Relaxed structures: amorphous Hf54Ba46 oxide

A learned potential made each cell by melting and quenching, and DFT then relaxed it at 0 K.

A cell of the glass, with its volume free (Ba18Hf21O60), relaxed in r2SCAN+rVV10:
99
Lattice="12.031 0 0 0 12.031 0 0 0 12.031" pbc="T T T"
Hf 3.027 10.656 0.094
O 7.432 3.538 0.301
Hf 10.396 9.203 0.288
O 0.149 8.176 0.364
O 7.447 0.654 0.624
Ba 0.843 5.573 0.583
Hf 9.448 0.106 0.651
Hf 4.776 7.373 0.873
O 11.145 10.996 0.876
O 5.46 5.346 1.126
O 3.753 9.064 1.167
O 6.534 8.265 1.352
O 2.516 3.557 1.481
Ba 0.545 1.308 1.708
O 8.982 5.379 1.705
Hf 8.285 7.284 1.742
O 2.217 11.307 1.745
O 3.128 6.474 1.789
O 9.959 1.655 1.924
Ba 6.236 10.894 2.054
Hf 7.157 4.454 2.175
O 9.738 8.514 2.2
Hf 3.806 4.676 2.324
Ba 1.454 8.64 2.502
O 8.739 11.344 2.489
O 0.279 6.234 3.088
O 7.233 6.231 3.217
Hf 8.708 1.088 3.435
O 5.447 4 3.368
O 7.744 2.969 3.464
O 6.696 0.539 3.962
O 0.989 1.634 4.125
O 2.9 4.694 4.088
O 3.941 1.839 4.236
Hf 5.872 2.278 4.403
Ba 9.972 9.946 4.428
Ba 2.409 11.612 4.527
Hf 1.258 5.832 4.692
Ba 9.792 5.747 4.759
O 9.824 0.505 4.863
O 0.531 9.697 4.88
Hf 2.284 2.845 5.007
O 2.618 7.32 5.221
O 0.622 4.097 5.465
O 8.595 8.056 5.592
Ba 5.076 5.632 5.75
O 0.135 6.872 6.012
Hf 1.387 8.555 6.242
Ba 11.253 1.955 6.275
O 6.074 2.708 6.295
O 9.522 3.835 6.394
O 2.234 1.46 6.533
O 3.153 4.019 6.57
O 2.853 9.937 6.579
Ba 5.475 10.386 6.688
O 7.469 0.059 7.119
O 5.849 7.92 7.12
Hf 7.789 7.425 7.231
O 7.226 5.474 7.28
Hf 6.627 1.578 7.884
O 9.676 6.365 7.903
Hf 3.16 2.695 7.983
Hf 8.815 4.445 8.109
Ba 0.431 5.333 8.191
O 4.624 1.188 8.282
O 1.048 8.435 8.289
Ba 1.756 11.302 8.579
O 11.445 0.414 8.732
Ba 3.74 7.955 8.93
O 8.285 8.512 8.86
O 1.337 2.601 8.951
O 10.566 3.556 8.995
Ba 9.292 11.124 9.017
O 7.641 2.91 9.051
O 4.791 10.41 9.124
O 3.916 4.009 9.234
O 6.924 0.337 9.74
Hf 11.531 2.079 9.816
Hf 9.583 7.153 9.849
O 8.487 5.462 10.038
Hf 4.893 0.123 10.143
O 10.757 8.954 10.25
O 11.339 6.341 10.342
Ba 5.965 4.902 10.41
O 1.957 6.617 10.425
Hf 0.68 8.106 10.357
O 2.914 0.246 10.743
O 2.015 9.612 10.733
Ba 6.76 9.322 10.775
O 9.576 1.392 10.967
O 5.357 2.014 10.997
O 5.075 7.325 11.006
Hf 7.348 1.868 11.138
Ba 2.853 2.796 11.21
O 0.161 2.756 11.564
O 8.885 10.457 11.637
Ba 9.873 4.143 11.793
O 8.915 7.617 11.822
O 5.004 11.095 11.874

A cell of the glass, with its volume free (Ba18Hf21O60), relaxed in r2SCAN+rVV10:
99
Lattice="11.8778 0 0 0 11.8778 0 0 0 11.8778" pbc="T T T"
O 2.344 5.039 0.075
Ba 0.02 6.828 0.261
O 6.799 1.981 0.39
O 10.591 4.611 0.394
O 1.939 10.788 0.554
Hf 8.541 0.848 0.695
Hf 2.432 0.924 0.676
O 4.469 11.665 0.885
O 10.043 11.266 0.958
O 7.357 5.932 1.202
Hf 6.217 10.267 1.152
Hf 9.567 9.361 1.251
O 4.595 4.224 1.429
O 7.705 8.997 1.71
O 9.383 2.35 1.842
O 2.965 8.366 1.753
O 2.489 2.644 1.892
Hf 10.838 3.857 2.249
Hf 2.441 4.694 2.2
Hf 3.051 10.302 2.233
O 7.361 11.782 2.155
Hf 5.836 5.581 2.331
O 0.575 5.333 2.381
O 10.715 8.419 2.505
Ba 5.415 1.881 2.567
O 2.202 0.28 2.759
O 4.979 9.847 2.815
O 3.709 6.069 2.967
O 0.053 2.46 3.184
Ba 11.356 11.736 3.258
O 5.962 7.276 3.467
O 6.49 4.301 3.625
Hf 4.098 7.975 3.588
O 9.978 4.689 3.77
Hf 1.997 2.014 3.914
Ba 8.516 6.834 3.948
O 2.568 9.448 4.02
O 2.223 4.024 4.192
Ba 0.523 7.725 4.244
Ba 8.565 2.475 4.492
Ba 7.051 10.547 4.474
O 6.448 1.135 4.743
O 3.789 1.863 4.87
O 9.496 11.826 4.997
Ba 4.49 4.629 5.323
O 0.891 1.13 5.352
O 11.761 10.057 5.395
O 3.787 7.253 5.509
O 8.766 9.079 5.653
Ba 11.816 4.38 5.821
O 5.242 9.515 6.097
Hf 5.181 1.196 6.198
O 7.008 6.879 6.342
Hf 10.106 10.441 6.282
O 9.721 6.439 6.482
Ba 2.296 9.836 6.534
O 9.583 3.339 6.81
O 0.655 6.929 6.866
Hf 5.209 7.658 6.916
O 5.44 2.939 7.076
O 3.972 11.725 7.118
Hf 0.121 0.926 7.159
Hf 8.345 7.997 7.329
O 6.608 11.833 7.275
O 10.285 0.043 7.756
Hf 9.204 5.011 7.817
O 4.908 5.749 7.761
O 10.208 9.028 7.903
O 0.624 2.592 7.96
Hf 5.379 10.464 8.002
O 1.14 11.557 8.216
Hf 11.193 7.266 8.298
O 4.019 8.607 8.334
O 6.755 8.842 8.259
Ba 8.242 1.54 8.431
Ba 2.484 6.167 8.601
O 10.999 5.191 8.684
Hf 5.589 4.112 8.781
O 7.636 4.261 8.832
O 8.973 6.867 8.905
Ba 2.922 1.419 8.961
O 3.544 3.908 9.375
O 5.863 2.173 9.639
O 0.646 7.718 9.681
O 4.726 11.29 9.769
Ba 11.201 10.929 10.248
Ba 11.514 3.111 10.387
O 5.572 4.991 10.686
O 9.405 1.466 10.809
Ba 3.268 9.187 10.83
Ba 7.32 7.528 10.927
Hf 5.602 0.799 11.043
O 1.131 1.257 11.171
Hf 3.963 4.027 11.38
O 9.94 8.58 11.432
O 7.138 11.366 11.444
O 3.868 1.966 11.484
Ba 8.064 4.053 11.566
O 5.49 8.95 11.778

A cell of the glass, with its volume free (Ba18Hf21O60), relaxed in r2SCAN+rVV10:
99
Lattice="11.942 0 0 0 11.942 0 0 0 11.942" pbc="T T T"
Hf 10.978 6.952 0.067
O 2.682 4.8 0.26
Ba 4.363 6.759 0.334
O 11.802 5.011 0.958
Ba 8.668 10.811 1.126
O 7.272 1.631 1.268
O 0.329 7.57 1.486
Hf 0.119 2.925 1.614
O 10.228 2.213 1.761
O 4.293 1.541 1.932
O 6.009 10.839 1.872
O 1.169 1.286 2.028
Ba 7.563 6.73 2.026
O 4.76 8.196 2.152
O 2.926 10.74 2.194
Hf 0.93 5.951 2.597
Hf 8.43 2.699 2.68
Hf 6.057 0.721 2.772
O 8.581 4.577 2.95
Hf 2.865 0.6 2.96
O 10.159 10.305 2.996
O 5.598 5.746 3.12
O 0.746 3.963 3.222
O 2.788 6.126 3.18
Hf 4.6 9.844 3.19
Ba 0.483 9.211 3.619
O 7.75 0.014 3.758
Ba 11.103 0.524 3.913
O 6.721 2.323 3.874
Hf 4.409 7.063 4.002
O 4.616 11.823 4.014
O 0.008 6.635 4.132
O 9.287 2.243 4.414
O 3.224 8.873 4.38
O 5.869 8.687 4.524
O 2.158 1.242 4.746
Ba 2.943 3.862 4.772
Ba 8.434 9.691 4.806
Ba 10.585 4.524 4.929
Ba 6.767 4.58 5.063
Hf 7.792 1.147 5.457
O 4.64 6.134 5.758
O 0.586 11.095 5.766
O 10.713 9.076 5.879
O 8.842 6.11 6.114
O 9.71 0.267 6.206
O 11.851 2.414 6.397
O 7.086 11.455 6.415
O 6.445 2.239 6.539
O 1.631 4.964 6.488
Hf 1.426 0.802 6.607
Ba 3.964 9.787 6.726
Ba 0.431 7.246 6.779
O 9.001 3.267 7.04
Ba 6.8 7.448 6.956
Hf 10.935 10.573 7.089
O 2.427 2.444 7.546
Hf 10.218 1.759 7.626
O 6.87 4.893 7.604
O 11.114 5.142 7.71
Hf 0.741 3.804 7.797
O 2.838 11.851 7.761
Hf 9.106 5.277 7.885
O 11.801 0.354 7.978
O 2.646 7.946 8.039
O 9.11 10.388 8.097
Ba 3.944 5.587 8.168
Hf 7.001 3.038 8.274
O 6.182 9.531 8.263
Hf 7.242 11.313 8.391
O 8.331 1.288 8.687
Hf 3.93 1.447 8.697
O 11.525 9.679 8.868
O 8.671 6.864 9.012
O 5.543 0.282 9.067
O 11.215 2.695 9.085
O 5.151 3.07 9.107
O 1.87 4.409 9.346
O 5.916 6.877 9.548
O 8.24 4.177 9.655
Ba 1.766 8.746 10.032
Hf 9.805 9.978 10.005
Hf 6.185 8.754 10.158
Ba 0.686 0.642 10.348
O 7.674 10.316 10.326
O 3.221 1.288 10.47
Hf 7.634 6.012 10.648
O 0.368 6.521 10.623
O 4.392 9.151 10.847
O 10.222 11.644 10.9
Ba 9.4 2.392 11.061
Hf 1.108 4.667 11.128
O 10.258 8.728 11.494
O 0.367 2.828 11.586
O 7.183 7.837 11.645
Ba 4.677 11.463 11.688
Ba 4.805 3.19 11.892
O 6.375 5.119 11.916
O 9.25 5.955 11.916

A cell of the glass, with its volume free (Ba18Hf21O60), relaxed in r2SCAN+rVV10:
99
Lattice="11.9141 0 0 0 11.9141 0 0 0 11.9141" pbc="T T T"
O 6.291 1.719 0.114
O 4.63 4.225 0.248
Ba 2.216 2.918 0.424
Hf 6.614 3.619 0.387
O 5.717 7.176 0.35
Hf 11.814 10.458 0.504
O 9.577 6.167 0.579
O 11.233 8.579 0.66
O 3.435 0.744 0.932
O 11.564 4.148 0.862
O 4.591 10.006 0.905
Hf 9.575 4.225 1.236
O 1.758 10.373 1.366
Ba 2.904 8.049 1.876
O 11.222 11.805 1.902
Hf 10.125 7.585 2.023
O 7.553 4.263 2.058
O 1.51 5.852 2.114
Ba 5.79 0.244 2.299
O 8.483 8.466 2.305
O 10.093 2.895 2.805
Hf 0.29 4.516 2.789
Ba 6.774 6.696 2.824
O 8.412 0.06 2.856
Ba 1.866 0.364 3.044
O 1.472 2.974 3.035
O 10.243 5.626 3.006
Hf 10.067 0.953 3.297
O 4.71 7.609 3.655
O 11.104 8.149 3.733
O 4.718 10.67 4.204
O 4.925 1.93 4.64
Ba 8.373 3.881 4.745
O 0.349 5.181 4.74
Ba 2.959 5.852 4.71
O 11.527 0.589 4.755
Ba 8.293 9.887 4.787
Hf 10.77 6.558 4.895
O 2.464 8.419 4.874
O 8.702 6.972 5.024
Hf 4.329 8.92 5.142
O 9.133 1.48 5.252
O 2.523 0.344 5.473
Ba 0.628 9.954 5.606
Ba 1.271 2.572 5.665
Hf 4.407 0.033 5.811
O 5.421 5.133 5.866
Hf 5.046 3.151 6.172
O 6.649 11.507 6.178
O 5.66 7.997 6.429
O 9.94 5.214 6.535
O 10.077 10.781 6.509
Hf 10.454 0.728 6.581
O 11.28 7.502 6.616
O 6.986 3.04 6.846
O 3.222 3.762 6.791
O 4.002 10.22 6.793
Hf 8.624 6.961 7.053
O 3.302 6.605 7.24
Hf 7.259 1.098 7.296
O 4.956 1.419 7.299
O 8.277 8.819 7.4
O 0.713 4.242 7.54
Hf 5.329 6.383 7.546
O 0.093 1.404 7.932
Hf 11.353 5.84 7.948
O 9.161 1.369 8.007
O 7.257 5.92 7.975
O 0.649 10.525 8.159
Hf 2.529 5.027 8.274
Ba 6.158 9.943 8.282
Ba 10.313 9.468 8.727
O 9.812 6.867 8.792
Ba 2.565 8.763 8.766
O 1.107 6.495 8.875
O 4.458 4.971 9.037
O 6.819 0.631 9.14
Ba 8.412 3.839 9.055
Hf 0.242 3.01 9.244
O 10.866 4.477 9.508
O 5.385 7.521 9.557
Hf 0.699 11.861 9.646
Ba 4.631 1.894 9.846
O 1.977 3.808 9.873
O 2.575 0.477 10.165
O 4.209 10.107 10.252
O 0.17 1.703 10.682
Ba 8.088 7.12 10.68
O 10.886 11.152 10.725
O 6.737 4.908 10.77
Hf 4.746 5.883 10.927
O 7.223 9.676 10.909
O 1.329 10.268 10.868
Ba 8.44 0.422 11.163
O 3.044 6.836 11.243
Hf 5.474 8.983 11.345
Ba 0.492 6.221 11.424
O 8.664 3.196 11.727
Hf 3.084 11.047 11.751

A cell of the glass, with its volume free (Ba18Hf21O60), relaxed in r2SCAN+rVV10:
99
Lattice="11.8978 0 0 0 11.8978 0 0 0 11.8978" pbc="T T T"
Hf 2.887 4.795 0.047
O 2.529 6.826 0.204
O 4.465 9.661 0.199
O 6.001 7.637 0.557
O 8.584 1.285 0.726
O 11.054 2.454 0.72
O 8.671 6.59 0.709
Hf 6.507 9.675 0.787
O 0.649 0.28 0.897
Hf 10.403 0.384 0.981
O 6.161 3.382 0.991
O 1.307 3.82 0.969
Ba 8.881 3.976 1.118
Hf 9.603 8.457 1.096
O 9.944 10.437 1.626
Hf 0.82 2.083 1.995
Hf 4.419 2.943 1.999
O 3.626 4.715 2.011
O 2.83 1.667 2.277
Ba 0.736 6.679 2.338
Ba 5.939 5.89 2.36
O 7.728 8.607 2.446
O 6.115 10.592 2.539
Ba 3.347 10.734 2.519
O 10.333 7.744 2.903
O 11.165 0.943 2.991
O 1.727 8.878 3.011
O 8.212 5.261 3.442
O 0.561 3.047 3.758
O 5.212 3.189 3.777
Ba 6.947 1.085 3.871
Hf 8.637 7.262 3.881
Ba 11.285 10.33 3.959
O 9.027 2.64 4.167
Hf 6.589 9.365 4.157
O 6.492 7.325 4.433
O 4.47 0.392 4.456
O 4.582 9.488 4.647
Hf 10.91 2.014 4.815
O 0.634 6.156 4.935
Ba 2.691 2.082 4.951
O 8.494 8.908 5.088
Hf 8.704 4.335 5.197
Ba 2.694 7.826 5.173
O 6.639 10.922 5.496
O 9.201 6.29 5.603
O 10.471 0.332 5.686
O 10.47 3.902 5.901
Hf 4.325 11.07 5.94
O 0.825 9.493 5.99
Hf 0.575 4.583 6.133
Ba 4.913 4.642 6.241
O 2.47 11.803 6.291
O 0.454 2.386 6.386
O 2.525 4.239 6.469
Ba 11.095 7.781 6.551
O 7.14 1.415 6.827
O 7.592 4.219 6.922
O 4.679 6.939 7.113
Ba 7.365 7.202 7.129
O 3.368 9.512 7.241
Hf 6.925 11.349 7.43
Hf 1.638 10.423 7.587
O 0.08 5.66 7.715
O 6.274 9.444 7.836
O 5.051 11.865 7.768
Ba 10.738 0.841 8.199
Hf 7.078 2.696 8.271
Hf 4.642 8.381 8.362
Ba 2.221 2.54 8.535
O 5.328 3.641 8.735
O 0.223 9.405 8.723
Ba 9.793 4.709 8.782
O 8.232 11.515 8.912
O 1.919 11.727 9.16
O 8.75 2.315 9.298
O 8.715 7.118 9.359
O 11.759 2.692 9.456
Ba 9.657 9.499 9.638
O 3.186 8.401 9.805
O 5.779 7.603 9.889
Ba 0.731 6.947 9.974
O 6.418 1.857 10.21
O 1.74 4.528 10.333
Ba 4.464 0.04 10.357
Hf 8.112 0.722 10.746
O 7.371 4.867 10.695
Hf 5.682 3.75 10.87
O 10.098 11.82 10.912
Hf 7.534 6.9 10.964
O 10.815 5.078 11.09
Hf 0.07 3.581 11.165
O 4.671 5.532 11.24
Ba 1.054 10.281 11.21
Hf 4.254 7.679 11.369
O 6.749 11.276 11.456
O 3.889 2.953 11.637
O 8.137 8.933 11.586
O 11.137 8.395 11.752

A cell of the glass, with its volume free (Ba18Hf21O60), relaxed in r2SCAN+rVV10:
99
Lattice="11.9348 0 0 0 11.9348 0 0 0 11.9348" pbc="T T T"
O 2.52 7.511 0.167
O 8.604 11.785 0.331
Ba 6.026 6.683 0.358
Hf 6.211 11.766 0.494
Hf 10.498 0.568 0.58
O 0.255 6.243 0.568
O 4.191 11.728 0.557
O 1.603 10.07 0.712
O 2 1.739 0.835
Ba 8.174 3.061 1.031
O 8.694 7.062 1.001
O 11.078 9.087 1.013
O 10.776 2.336 1.42
Ba 4.263 2.777 1.428
Hf 1.866 6.367 1.825
O 6.327 1.237 2.037
O 6.473 10.49 2.029
Ba 3.887 9.527 2.167
Ba 8.807 9.366 2.273
O 3.62 5.638 2.44
O 10.93 11.54 2.389
Ba 10.263 5.621 2.536
O 1.368 8.138 2.547
Hf 0.356 10.056 2.485
Ba 0.746 1.729 3.041
O 8.068 4.538 3.081
O 1.746 11.234 3.234
O 0.895 5.671 3.422
O 5.763 7.019 3.641
Hf 6.305 0.055 3.685
O 3.024 2.436 3.948
O 8.51 7.291 4.08
O 11.46 9.111 4.155
Hf 7.19 5.712 4.299
O 4.953 10.672 4.278
Hf 4.103 6.106 4.455
Hf 0.636 7.441 4.53
O 5.516 4.544 4.69
O 2.684 7.569 4.712
O 7.869 11.446 4.716
O 5.556 1.505 4.913
O 10.947 6.273 4.976
Hf 4.216 3.067 5.323
Ba 3.052 11.813 5.406
Ba 6.501 9.039 5.498
O 3.11 4.801 5.719
Ba 10.339 10.96 5.748
Hf 9.45 7.151 5.938
Ba 0.452 4.304 6.232
O 7.95 5.831 6.229
O 4.682 7.165 6.259
O 9.012 9.02 6.349
O 2.091 9.668 6.54
O 0.853 7.226 6.573
Hf 2.88 7.874 6.827
O 10.643 2.749 6.941
Ba 6.935 1.02 7.049
O 3.608 2.252 7.037
O 1.721 0.189 7.611
O 10.253 6.872 7.791
O 6.512 9.341 8.11
O 11.609 10.174 8.15
Ba 6.249 6.568 8.298
O 4.822 11.921 8.27
Ba 9.264 4.253 8.389
Hf 1.605 10.292 8.403
O 5.771 4.149 8.461
O 2.335 6.9 8.536
O 3.636 9.102 8.497
Ba 3.148 4.5 8.645
Hf 0.162 7.044 8.619
O 8.857 11.817 8.555
Ba 11.377 1.005 8.655
Hf 3.113 1.238 8.766
O 0.199 5.158 8.911
Ba 9.08 9.287 8.954
O 7.631 2.323 9.168
O 1.585 2.419 9.3
Hf 5.291 10.245 9.278
O 1.327 8.746 9.958
O 2.611 11.473 9.967
Hf 5.979 3.135 10.138
O 7.989 6.96 10.123
Hf 8.21 0.703 10.242
O 4.169 2.364 10.151
O 4.415 6.26 10.214
Hf 3.331 7.864 10.23
O 11.031 7.64 10.391
O 6.731 11.051 10.51
O 9.901 1.633 10.784
O 4.794 9.035 10.924
Ba 0.146 3.514 11.213
O 9.682 4.647 11.218
Hf 9.496 6.564 11.235
O 0.146 0.111 11.438
O 6.645 1.567 11.39
O 6.134 4.259 11.764
Hf 0.532 8.29 11.802
Hf 2.15 11.879 11.883
